Relaxed point defects in Zr3Ni6Si2 (Im-3m)

Each is one defect in a periodic cell, named by the atoms that it adds and removes. Nearby atoms may have rearranged, and its site needn't be the most stable one. Unless it was free, the lattice is the bulk crystal's, which may come from another functional.

One Zr vacancy (Ni48Si16Zr23, net moment 2.6 μB), relaxed in r2SCAN:
87
Lattice="-8.4351 -8.4351 0 -8.4351 0 8.4351 16.8703 16.8703 -16.8703" pbc="T T T"
Zr 12.649 12.662 -15.024
Ni 5.615 8.435 -14.043
Ni 8.446 11.258 -14.047
Ni 7.057 9.819 -12.653
Zr 10.287 12.653 -12.653
Zr 12.649 15.024 -12.662
Ni 5.598 8.435 -11.274
Ni 8.433 11.263 -11.263
Ni 8.446 14.047 -11.258
Ni 2.83 8.435 -11.236
Zr 8.422 8.435 -10.796
Si 2.147 6.29 -10.58
Si 6.296 6.328 -10.542
Si 6.296 10.542 -10.542
Si 10.541 10.545 -10.545
Ni 1.384 4.218 -9.806
Ni 4.186 7.064 -9.806
Ni 4.186 9.806 -9.806
Ni 7.057 12.653 -9.819
Ni 2.83 5.634 -8.435
Zr 0.015 6.081 -8.435
Zr 6.047 8.435 -8.435
Zr 8.422 10.796 -8.435
Ni 2.83 11.236 -8.435
Ni 5.598 11.274 -8.435
Ni 5.615 14.043 -8.435
Ni -1.378 4.218 -7.051
Ni 1.384 4.218 -7.064
Ni 4.186 7.064 -7.064
Ni 4.186 9.806 -7.064
Si 2.105 2.11 -6.325
Si -2.107 6.326 -6.326
Si 2.147 6.29 -6.29
Si 6.296 6.328 -6.328
Si 6.296 10.542 -6.328
Si 2.147 10.58 -6.29
Zr -0.013 0 -6.074
Zr 0.015 8.435 -6.081
Ni -2.837 0 -5.596
Ni -0.002 2.828 -5.608
Ni 0.011 5.612 -5.612
Ni 2.83 8.435 -5.634
Zr -4.221 -1.847 -4.208
Ni -1.378 1.384 -4.217
Zr -4.221 1.847 -4.208
Zr -1.851 4.218 -4.218
Zr 1.852 4.218 -4.218
Ni -1.378 7.051 -4.218
Ni 1.384 7.064 -4.218
Ni 1.384 9.806 -4.218
Ni -5.609 0 -2.815
Ni -2.82 0 -2.827
Ni 0.011 2.823 -2.823
Ni -0.002 5.608 -2.828
Si -2.107 2.109 -2.109
Si 2.105 6.325 -2.11
Zr -4.221 -4.208 -1.847
Zr -4.221 4.208 -1.847
Ni -7.051 -4.218 -1.371
Ni -4.218 -1.384 -1.384
Ni -4.218 1.384 -1.384
Ni -1.378 4.217 -1.384
Zr -8.42 -6.081 0
Ni -5.609 -2.815 0
Zr -6.072 0 0
Zr -2.345 0 0
Ni -5.609 2.815 0
Ni -2.82 2.827 0
Ni -2.837 5.596 0
Zr -0.013 6.074 0
Ni -9.813 -4.218 1.384
Ni -7.051 -4.218 1.371
Ni -4.218 -1.384 1.384
Ni -4.218 1.384 1.384
Zr -4.221 4.208 1.847
Si -10.543 -6.326 2.109
Si -6.33 -2.11 2.11
Ni -8.438 -2.828 2.828
Ni -5.609 0 2.815
Zr -10.286 -4.218 4.218
Ni -9.813 -1.384 4.218
Ni -7.051 -1.371 4.218
Ni -7.051 1.371 4.218
Zr -4.221 1.847 4.208
Zr -8.42 0 6.081
Si -14.723 -6.29 6.29
Si -10.543 -2.109 6.326

One Ni vacancy (Ni47Si16Zr24, net moment 3.7 μB), relaxed in r2SCAN:
87
Lattice="-8.4351 -8.4351 0 -8.4351 0 8.4351 16.8703 16.8703 -16.8703" pbc="T T T"
Zr 12.633 12.656 -15.023
Si 6.321 6.324 -14.754
Si 10.488 10.548 -14.757
Ni 5.611 8.436 -14.029
Ni 7.07 9.811 -12.666
Ni 9.801 9.811 -12.666
Zr 10.195 12.592 -12.713
Zr 12.641 15.012 -12.653
Ni 7.04 7.047 -12.647
Ni 2.831 8.439 -11.259
Ni 5.596 8.43 -11.252
Ni 8.435 11.266 -11.218
Zr 8.435 8.449 -10.797
Si 10.535 14.754 -10.551
Si 6.316 6.323 -10.547
Si 6.33 10.537 -10.544
Zr 4.206 4.217 -10.294
Ni 1.396 4.216 -9.815
Ni 4.203 7.046 -9.825
Ni 4.215 9.825 -9.815
Ni 7.04 12.651 -9.815
Zr 0 2.376 -8.415
Ni 2.834 2.834 -8.431
Ni 2.831 5.611 -8.431
Ni 5.596 5.618 -8.44
Zr 0 6.062 -8.434
Zr 6.059 8.439 -8.431
Zr 2.354 8.452 -8.419
Ni 5.601 11.269 -8.431
Ni 1.393 4.22 -7.044
Ni 4.215 7.055 -7.045
Ni 4.204 9.829 -7.041
Ni 7.042 12.656 -7.044
Si 2.114 6.324 -6.319
Si 6.317 10.549 -6.322
Zr 0 0.02 -6.059
Zr 0 8.427 -6.046
Ni 0 2.835 -5.6
Ni 0 5.605 -5.602
Ni 2.824 8.436 -5.594
Ni 5.601 8.439 -5.601
Zr -4.206 -1.859 -4.218
Ni -1.396 -1.38 -4.219
Ni -1.393 1.391 -4.215
Zr -1.848 4.217 -4.219
Zr 1.848 4.217 -4.219
Ni 1.395 7.047 -4.211
Zr 4.198 10.283 -4.215
Ni -5.596 -0.005 -2.817
Ni -2.831 0.004 -2.824
Ni 0 2.833 -2.83
Ni 0 5.616 -2.819
Zr 0 0.001 -2.373
Si -6.321 -6.319 -2.111
Si -6.316 -2.112 -2.112
Si -2.114 2.116 -2.111
Si 2.105 10.537 -2.109
Ni -7.04 -4.211 -1.389
Ni -4.203 -1.389 -1.389
Ni -4.215 1.39 -1.38
Ni -1.395 4.224 -1.389
Ni -5.611 -5.594 0.001
Ni -5.596 -2.817 -0.005
Ni -2.831 -2.824 0.004
Zr -8.435 -2.362 0.014
Zr -6.059 0.004 0.004
Zr -2.354 0.016 0.016
Zr 0 2.389 -0.008
Ni -2.824 2.841 0.001
Ni -9.801 -4.231 1.376
Ni -7.07 -4.231 1.376
Ni -4.215 -1.38 1.39
Ni -4.204 1.394 1.394
Zr -4.198 4.221 1.848
Si -10.488 -6.322 2.113
Si -6.33 -2.109 2.102
Si -6.317 2.113 2.113
Si -2.105 6.326 2.102
Ni -8.435 -2.783 2.831
Ni -5.601 0.004 2.834
Zr -12.633 -6.587 4.221
Zr -10.195 -4.278 4.157
Ni -7.04 -1.38 4.216
Ni -7.042 1.391 4.22
Ni -8.435 -2.846 5.589
Si -10.535 -2.116 6.319
Zr -12.641 -4.218 6.577

One Si vacancy (Ni48Si15Zr24, net moment 1.4 μB), relaxed in r2SCAN:
87
Lattice="-8.4351 -8.4351 0 -8.4351 0 8.4351 16.8703 16.8703 -16.8703" pbc="T T T"
Ni 14.031 14.031 -16.864
Ni 11.241 11.241 -16.82
Zr 12.656 12.656 -15.032
Si 14.761 14.761 -14.761
Zr 8.432 8.432 -14.491
Ni 8.486 11.241 -14.064
Ni 7.057 7.057 -12.659
Ni 7.051 9.813 -12.655
Ni 9.847 9.847 -12.703
Zr 4.222 6.59 -12.648
Zr 10.273 12.656 -12.649
Ni 5.612 8.434 -11.258
Ni 8.438 11.274 -11.269
Ni 8.441 14.031 -11.275
Zr 8.453 8.453 -10.82
Si 10.547 10.547 -10.561
Si 6.332 6.332 -10.539
Si 6.326 10.544 -10.544
Si 10.544 14.761 -10.544
Zr 4.222 4.222 -10.281
Ni 1.392 4.215 -9.822
Ni 4.212 7.057 -9.813
Ni 4.215 9.813 -9.819
Ni 7.041 12.654 -9.829
Ni 2.828 2.828 -8.436
Ni 2.825 5.604 -8.433
Ni 5.612 5.612 -8.436
Zr 2.379 8.432 -8.438
Zr 6.05 8.453 -8.417
Zr 8.431 10.806 -8.44
Ni 5.602 11.274 -8.432
Zr 8.431 14.498 -8.439
Ni 4.215 7.051 -7.057
Ni -1.387 4.215 -7.043
Ni 1.389 4.218 -7.046
Ni 4.167 9.847 -7.023
Zr 4.222 4.222 -6.589
Si 2.109 2.109 -6.326
Si 2.106 6.343 -6.329
Si 6.326 6.326 -6.326
Si 6.31 10.547 -6.324
Zr -0.004 -0.004 -6.064
Ni -2.833 0.003 -5.596
Ni -0.001 2.828 -5.607
Ni 0.003 5.604 -5.61
Ni 2.806 8.486 -5.629
Ni -1.394 -1.394 -4.217
Ni -1.387 1.392 -4.22
Ni 1.389 1.389 -4.217
Zr -4.214 1.838 -4.214
Zr -1.845 4.222 -4.213
Zr 1.847 4.222 -4.213
Zr 4.2 6.602 -4.235
Ni 1.378 7.051 -4.22
Ni -5.596 0.003 -2.833
Ni -2.84 0.006 -2.84
Ni 0.003 2.825 -2.831
Ni -0.001 5.612 -2.823
Zr -0.004 -0.004 -2.372
Si -6.329 -6.329 -2.092
Si -2.114 -2.114 -2.114
Si -2.109 2.109 -2.109
Si 2.109 6.326 -2.109
Zr -4.235 -4.235 -1.833
Ni -4.217 -1.394 -1.394
Ni -4.22 1.392 -1.387
Ni -1.378 4.212 -1.378
Ni 1.378 4.215 -1.384
Ni -5.596 -2.833 0.003
Zr -8.417 -2.385 0.018
Zr -6.064 -0.004 -0.004
Zr -2.372 -0.004 -0.004
Zr -0.003 2.379 -0.003
Ni -2.831 2.825 0.003
Ni -7.023 -4.268 1.412
Ni -4.22 -1.387 1.392
Ni -4.217 1.389 1.389
Ni -1.384 4.215 1.378
Si -10.527 -6.329 2.106
Si -6.324 -2.126 2.111
Ni -8.432 -2.833 2.839
Ni -5.607 -0.001 2.828
Ni -2.831 0.003 2.825
Zr -12.648 -6.589 4.222
Zr -10.268 -4.235 4.2
Ni -7.043 -1.387 4.215
Ni -5.61 0.003 5.604
